Relaxed structures: I4/mcm V5Si3(100) on P42/mnm SnO2(100)

1 cell of V5Si3(100) on 3 of SnO2(100), with [001] along [010]; the film is strained by +2.9% and +1.3% in the plane and −0.9% along its normal. The learned potential PET-MAD placed the film on the substrate, for up to three pairs of terminations. DFT then relaxed up to 6 Å on each side of the interface, with the rest of the substrate held and the rest of the film rigid, and the same atoms of each slab alone.

The interface (48 O, 18 Si, 24 Sn and 30 V atoms), relaxed in r2SCAN+rVV10:
120
Lattice="0 4.7519 0 -9.6145 0 0 0 0 46.08" pbc="T T F"
O -6.41 1.725 6.544
O -3.206 1.725 6.544
O -0.001 1.725 6.544
Sn -8.013 2.321 7.578
Sn -4.808 2.321 7.578
Sn -1.603 2.321 7.578
O -6.41 3.425 8.437
O -3.205 3.425 8.437
O 0 3.425 8.437
O -8.013 0.973 9.095
O -4.809 0.973 9.095
O -1.604 0.973 9.095
Sn -6.411 0.005 9.98
Sn -3.206 0.005 9.98
Sn -0.001 0.005 9.98
O -8.013 3.822 10.888
O -4.809 3.822 10.888
O -1.604 3.822 10.888
O -6.41 1.451 11.439
O -3.205 1.451 11.439
O 0 1.451 11.439
Sn -8.012 2.376 12.352
Sn -4.807 2.376 12.352
Sn -1.602 2.376 12.352
O -6.41 3.3 13.275
O -3.205 3.3 13.275
O 0 3.3 13.275
O -8.012 0.923 13.804
O -4.807 0.923 13.804
O -1.602 0.923 13.804
Sn -6.41 0 14.728
Sn -3.205 0 14.728
Sn 0 0 14.728
O -8.012 3.828 15.652
O -4.807 3.828 15.652
O -1.602 3.828 15.652
O -6.41 1.452 16.18
O -3.205 1.452 16.18
O 0 1.452 16.18
Sn -8.012 2.376 17.104
Sn -4.807 2.376 17.104
Sn -1.602 2.376 17.104
O -6.41 3.3 18.027
O -3.205 3.3 18.027
O 0 3.3 18.027
O -8.012 0.923 18.556
O -4.807 0.923 18.556
O -1.602 0.923 18.556
Sn -6.41 0 19.48
Sn -3.205 0 19.48
Sn 0 0 19.48
O -8.021 3.845 20.413
O -4.801 3.835 20.409
O -1.599 3.847 20.435
O -6.415 1.44 20.934
O -9.613 1.483 20.915
O -3.201 1.479 20.897
Sn -8.019 2.386 21.839
Sn -4.8 2.358 21.834
Sn -1.602 2.37 21.866
O -6.403 3.298 22.732
O -9.609 3.242 22.894
O -3.214 3.2 22.865
O -4.77 0.819 23.247
O -1.615 0.794 23.181
O -8.03 0.924 23.288
Sn -6.43 0.042 24.164
Sn -0.029 0.042 24.294
Sn -3.169 4.74 24.273
O -5.998 2.22 25.328
O -1.613 2.388 25.55
O -8.575 2.315 26.468
V -6.857 3.464 26.518
V -5.522 1.079 26.621
V -0.733 1.395 26.784
V -2.148 3.591 26.81
Si -7.818 0.973 27.417
Si -4.527 3.588 27.429
V -8.915 3.491 28.125
V -3.55 1.236 28.201
Si -1.392 0.033 28.833
V -6.207 2.332 28.893
Si -1.424 2.413 28.895
V -6.149 4.705 29.013
V -8.881 1.165 29.626
V -3.515 3.632 29.644
Si -7.832 3.528 30.412
Si -4.59 1.246 30.451
V -2.11 1.191 30.972
V -0.693 3.582 30.967
V -6.936 1.185 31.448
V -5.497 3.588 31.453
Si -9.428 1.19 32.005
Si -3 3.572 32.004
V -4.067 1.197 32.848
V -8.362 3.568 32.848
Si -6.214 0.006 33.534
V -1.408 0.007 33.535
Si -6.214 2.383 33.536
V -1.407 2.383 33.535
V -8.361 1.193 34.223
V -4.067 3.574 34.222
Si -2.985 1.196 35.039
Si -9.444 3.569 35.038
V -5.477 1.194 35.611
V -6.95 3.571 35.611
V -0.712 1.198 36.122
V -2.103 3.572 36.122
Si -7.807 1.196 36.617
Si -4.619 3.57 36.617
V -3.479 1.194 37.391
V -8.95 3.574 37.39
V -6.212 0.007 38.139
V -6.214 2.385 38.138
Si -1.406 0.009 38.308
Si -1.407 2.386 38.308
V -8.763 1.197 38.842
V -3.668 3.575 38.842
Si -4.538 1.2 39.549
Si -7.896 3.571 39.546

The strained slab of I4/mcm V5Si3(100) alone (18 Si and 30 V atoms), relaxed in r2SCAN+rVV10:
48
Lattice="0 4.7519 0 -9.6145 0 0 0 0 25.92" pbc="T T F"
V -5.423 1.183 6.484
V -6.997 3.559 6.484
V -0.65 1.183 6.902
V -2.155 3.56 6.902
Si -7.819 1.183 7.112
Si -4.601 3.559 7.112
V -3.513 1.183 7.961
V -8.907 3.559 7.962
V -6.209 2.371 8.72
V -6.21 4.747 8.72
Si -1.402 2.371 8.831
Si -1.403 4.747 8.831
V -8.839 1.183 9.437
V -3.581 3.559 9.436
Si -4.609 1.183 10.243
Si -7.81 3.559 10.243
V -2.13 1.184 10.878
V -0.675 3.558 10.878
V -6.929 1.184 11.298
V -5.49 3.559 11.298
Si -9.424 1.179 11.843
Si -2.995 3.561 11.842
V -4.063 1.186 12.687
V -8.358 3.556 12.686
Si -6.209 2.371 13.375
V -1.403 2.372 13.373
Si -6.21 4.747 13.372
V -1.403 4.748 13.373
V -8.357 1.181 14.061
V -4.063 3.563 14.061
Si -2.98 1.185 14.877
Si -9.439 3.558 14.877
V -5.473 1.183 15.449
V -6.946 3.559 15.45
V -0.708 1.186 15.96
V -2.099 3.561 15.96
Si -7.803 1.185 16.455
Si -4.615 3.559 16.455
V -3.475 1.182 17.229
V -8.945 3.563 17.228
V -6.21 2.373 17.977
V -6.207 4.748 17.977
Si -1.403 2.375 18.147
Si -1.402 4.75 18.146
V -8.758 1.185 18.681
V -3.663 3.564 18.68
Si -4.534 1.189 19.388
Si -7.891 3.56 19.384

The interface (48 O, 18 Si, 24 Sn and 30 V atoms), relaxed in r2SCAN+rVV10:
120
Lattice="0 4.7519 0 -9.6145 0 0 0 0 48" pbc="T T F"
O -6.41 1.725 7.039
O -3.206 1.725 7.039
O -0.001 1.725 7.039
Sn -8.013 2.321 8.074
Sn -4.808 2.321 8.074
Sn -1.603 2.321 8.074
O -6.41 3.425 8.933
O -3.205 3.425 8.933
O 0 3.425 8.933
O -8.013 0.973 9.591
O -4.809 0.973 9.591
O -1.604 0.973 9.591
Sn -6.411 0.005 10.475
Sn -3.206 0.005 10.475
Sn -0.001 0.005 10.475
O -8.013 3.822 11.383
O -4.809 3.822 11.383
O -1.604 3.822 11.383
O -6.41 1.451 11.935
O -3.205 1.451 11.935
O 0 1.451 11.935
Sn -8.012 2.376 12.847
Sn -4.807 2.376 12.847
Sn -1.602 2.376 12.847
O -6.41 3.3 13.771
O -3.205 3.3 13.771
O 0 3.3 13.771
O -8.012 0.923 14.3
O -4.807 0.923 14.3
O -1.602 0.923 14.3
Sn -6.41 0 15.223
Sn -3.205 0 15.223
Sn 0 0 15.223
O -8.012 3.828 16.147
O -4.807 3.828 16.147
O -1.602 3.828 16.147
O -6.41 1.452 16.676
O -3.205 1.452 16.676
O 0 1.452 16.676
Sn -8.012 2.376 17.599
Sn -4.807 2.376 17.599
Sn -1.602 2.376 17.599
O -6.41 3.3 18.523
O -3.205 3.3 18.523
O 0 3.3 18.523
O -8.012 0.923 19.052
O -4.807 0.923 19.052
O -1.602 0.923 19.052
Sn -6.41 0 19.975
Sn -3.205 0 19.975
Sn 0 0 19.975
O -8.015 3.839 20.91
O -4.801 3.839 20.905
O -1.604 3.844 20.92
O -9.613 1.456 21.419
O -6.423 1.468 21.394
O -3.191 1.475 21.411
Sn -8.017 2.365 22.339
Sn -4.809 2.375 22.328
Sn -1.592 2.376 22.353
O -6.417 3.249 23.286
O -9.605 3.279 23.308
O -3.199 3.236 23.363
O -4.834 0.784 23.607
O -1.575 0.915 23.805
O -8.012 0.949 23.863
Sn -6.396 0.018 24.706
Sn -3.232 0.068 24.706
Sn -0.002 4.731 24.828
O -4.881 2.392 25.877
V -4.219 1.204 27.114
V -5.607 3.539 27.079
O -7.29 2.554 27.249
O -2.533 2.204 27.25
Si -6.622 1.12 28.07
Si -3.191 3.628 28.07
V -2.276 1.209 28.904
V -7.541 3.53 28.905
Si -0.102 4.745 29.424
Si -0.103 2.368 29.49
V -4.91 2.367 29.584
V -4.908 4.742 29.644
V -7.599 1.169 30.324
V -2.22 3.569 30.325
Si -3.307 1.203 31.127
Si -6.511 3.533 31.127
V -0.79 1.166 31.639
V -9.027 3.57 31.638
V -5.627 1.167 32.13
V -4.191 3.568 32.131
Si -8.128 1.183 32.695
Si -1.69 3.552 32.694
V -2.762 1.182 33.531
V -7.057 3.552 33.53
Si -4.908 2.367 34.219
V -0.102 2.368 34.217
Si -4.909 4.743 34.216
V -0.102 4.744 34.218
V -7.055 1.177 34.905
V -2.761 3.559 34.905
Si -1.68 1.18 35.739
Si -8.138 3.554 35.739
V -4.171 1.179 36.28
V -5.646 3.555 36.279
V -9.023 1.182 36.817
V -0.796 3.555 36.818
Si -6.498 1.179 37.28
Si -3.32 3.555 37.28
V -2.215 1.181 38.12
V -7.601 3.558 38.119
V -4.911 2.368 38.816
V -4.909 4.742 38.815
Si -0.1 2.37 39.008
Si -0.101 4.745 39.005
V -7.453 1.181 39.505
V -2.363 3.555 39.504
Si -3.221 1.181 40.39
Si -6.601 3.558 40.394
V -5.65 1.185 41.015
V -4.17 3.563 41.019

The strained slab of I4/mcm V5Si3(100) alone (18 Si and 30 V atoms), relaxed in r2SCAN+rVV10:
48
Lattice="0 4.7519 0 -9.6145 0 0 0 0 26.88" pbc="T T F"
V -4.161 1.167 6.564
V -5.647 3.543 6.564
Si -6.541 1.167 7.263
Si -3.266 3.543 7.263
V -2.378 1.167 8.158
V -7.43 3.543 8.158
Si -0.097 2.355 8.599
Si -0.097 4.731 8.599
V -4.904 2.355 8.857
V -4.904 4.731 8.857
V -7.599 1.168 9.499
V -2.208 3.543 9.499
Si -3.314 1.167 10.377
Si -6.494 3.544 10.377
V -0.787 1.167 10.822
V -9.021 3.543 10.822
V -5.628 1.167 11.379
V -4.179 3.543 11.379
Si -8.132 1.166 11.897
Si -1.676 3.544 11.896
V -2.757 1.169 12.753
V -7.052 3.54 12.752
Si -4.903 2.355 13.441
V -0.097 2.355 13.439
Si -4.904 4.731 13.438
V -0.098 4.731 13.44
V -7.051 1.165 14.127
V -2.757 3.546 14.127
Si -1.675 1.167 14.961
Si -8.133 3.542 14.961
V -4.167 1.167 15.502
V -5.642 3.543 15.501
V -9.018 1.17 16.039
V -0.791 3.543 16.04
Si -6.494 1.167 16.502
Si -3.315 3.542 16.502
V -2.21 1.169 17.342
V -7.596 3.546 17.341
V -4.907 2.355 18.038
V -4.904 4.73 18.037
Si -0.095 2.358 18.23
Si -0.096 4.733 18.227
V -7.448 1.169 18.727
V -2.358 3.543 18.726
Si -3.216 1.168 19.612
Si -6.596 3.546 19.616
V -5.646 1.173 20.237
V -4.165 3.55 20.241

The interface (48 O, 18 Si, 24 Sn and 30 V atoms), relaxed in r2SCAN+rVV10:
120
Lattice="0 4.7519 0 -9.6145 0 0 0 0 46.08" pbc="T T F"
O -6.41 1.725 6.597
O -3.206 1.725 6.597
O -0.001 1.725 6.597
Sn -8.013 2.321 7.631
Sn -4.808 2.321 7.631
Sn -1.603 2.321 7.631
O -6.41 3.425 8.49
O -3.205 3.425 8.49
O 0 3.425 8.49
O -8.013 0.973 9.148
O -4.809 0.973 9.148
O -1.604 0.973 9.148
Sn -6.411 0.005 10.033
Sn -3.206 0.005 10.033
Sn -0.001 0.005 10.033
O -8.013 3.822 10.94
O -4.809 3.822 10.94
O -1.604 3.822 10.94
O -6.41 1.451 11.492
O -3.205 1.451 11.492
O 0 1.451 11.492
Sn -8.012 2.376 12.405
Sn -4.807 2.376 12.405
Sn -1.602 2.376 12.405
O -6.41 3.3 13.328
O -3.205 3.3 13.328
O 0 3.3 13.328
O -8.012 0.923 13.857
O -4.807 0.923 13.857
O -1.602 0.923 13.857
Sn -6.41 0 14.781
Sn -3.205 0 14.781
Sn 0 0 14.781
O -8.012 3.828 15.704
O -4.807 3.828 15.704
O -1.602 3.828 15.704
O -6.41 1.452 16.233
O -3.205 1.452 16.233
O 0 1.452 16.233
Sn -8.012 2.376 17.157
Sn -4.807 2.376 17.157
Sn -1.602 2.376 17.157
O -6.41 3.3 18.08
O -3.205 3.3 18.08
O 0 3.3 18.08
O -8.012 0.923 18.609
O -4.807 0.923 18.609
O -1.602 0.923 18.609
Sn -6.41 0 19.533
Sn -3.205 0 19.533
Sn 0 0 19.533
O -8.01 3.843 20.482
O -1.603 3.849 20.469
O -4.808 3.854 20.474
O -3.208 1.482 20.948
O -0.003 1.48 20.942
O -6.404 1.459 20.982
Sn -8.02 2.356 21.906
Sn -4.799 2.388 21.887
Sn -1.602 2.377 21.884
O -6.404 3.232 22.9
O -0.007 3.197 22.91
O -3.198 3.265 22.875
O -1.609 0.819 23.228
O -8.057 0.818 23.282
O -4.771 0.93 23.335
Sn -3.189 0.099 24.244
Sn -6.433 0.023 24.283
Sn -0.037 4.742 24.331
O -2.56 1.805 25.637
O -7.577 3.034 25.715
Si -7.021 1.681 26.515
O -5.346 1.804 26.574
Si -3.508 4.122 26.711
V -2.435 1.803 27.32
V -7.775 4.035 27.364
Si -0.297 0.588 27.985
Si -0.331 2.954 28.018
V -5.175 2.968 28.142
V -5.149 0.568 28.151
V -7.849 1.781 28.827
V -2.387 4.173 28.809
Si -3.531 1.785 29.617
Si -6.762 4.16 29.639
V -1.02 1.774 30.155
V -9.261 4.153 30.175
V -5.851 1.785 30.628
V -4.416 4.156 30.624
Si -8.36 1.776 31.21
Si -1.933 4.159 31.204
V -3.002 1.783 32.036
V -7.296 4.154 32.036
Si -5.148 0.593 32.722
V -0.342 0.593 32.723
Si -5.148 2.969 32.724
V -0.342 2.969 32.723
V -7.295 1.779 33.411
V -3.001 4.16 33.41
Si -1.933 1.785 34.254
Si -8.362 4.154 34.254
V -4.41 1.781 34.803
V -5.886 4.157 34.803
V -9.21 1.783 35.202
V -1.086 4.157 35.203
Si -6.732 1.78 35.852
Si -3.564 4.155 35.853
V -2.517 1.781 36.622
V -7.778 4.158 36.622
Si -0.339 0.595 37.24
Si -0.34 2.969 37.244
V -5.147 0.592 37.418
V -5.151 2.967 37.42
V -7.889 1.781 38.112
V -2.404 4.157 38.114
Si -3.475 1.784 38.955
Si -6.822 4.16 38.954
V -1.02 1.774 39.211
V -9.278 4.158 39.211
V -5.909 1.786 39.563
V -4.391 4.165 39.565

The strained slab of I4/mcm V5Si3(100) alone (18 Si and 30 V atoms), relaxed in r2SCAN+rVV10:
48
Lattice="0 4.7519 0 -9.6145 0 0 0 0 25.92" pbc="T T F"
Si -6.814 1.827 6.527
Si -3.455 4.204 6.527
V -2.571 1.828 7.241
V -7.698 4.204 7.241
Si -0.328 0.638 7.772
Si -0.327 3.015 7.773
V -5.135 0.638 7.924
V -5.134 3.014 7.924
V -7.879 1.826 8.67
V -2.39 4.202 8.669
Si -3.538 1.826 9.454
Si -6.732 4.202 9.453
V -1.018 1.826 9.966
V -9.251 4.203 9.966
V -5.868 1.825 10.454
V -4.401 4.202 10.454
Si -8.359 1.824 11.034
Si -1.911 4.202 11.034
V -2.988 1.828 11.86
V -7.283 4.198 11.859
Si -5.135 0.637 12.546
V -0.328 0.637 12.547
Si -5.134 3.013 12.548
V -0.328 3.014 12.546
V -7.281 1.823 13.235
V -2.988 4.205 13.234
Si -1.919 1.829 14.078
Si -8.348 4.199 14.077
V -4.396 1.825 14.626
V -5.873 4.201 14.626
V -9.197 1.827 15.026
V -1.072 4.201 15.027
Si -6.719 1.824 15.676
Si -3.55 4.2 15.677
V -2.503 1.825 16.446
V -7.765 4.203 16.445
Si -0.325 0.639 17.064
Si -0.327 3.013 17.067
V -5.133 0.636 17.241
V -5.137 3.012 17.244
V -7.875 1.825 17.936
V -2.39 4.201 17.938
Si -3.462 1.828 18.779
Si -6.809 4.204 18.778
V -1.007 1.818 19.035
V -9.265 4.202 19.035
V -5.895 1.831 19.387
V -4.377 4.21 19.388
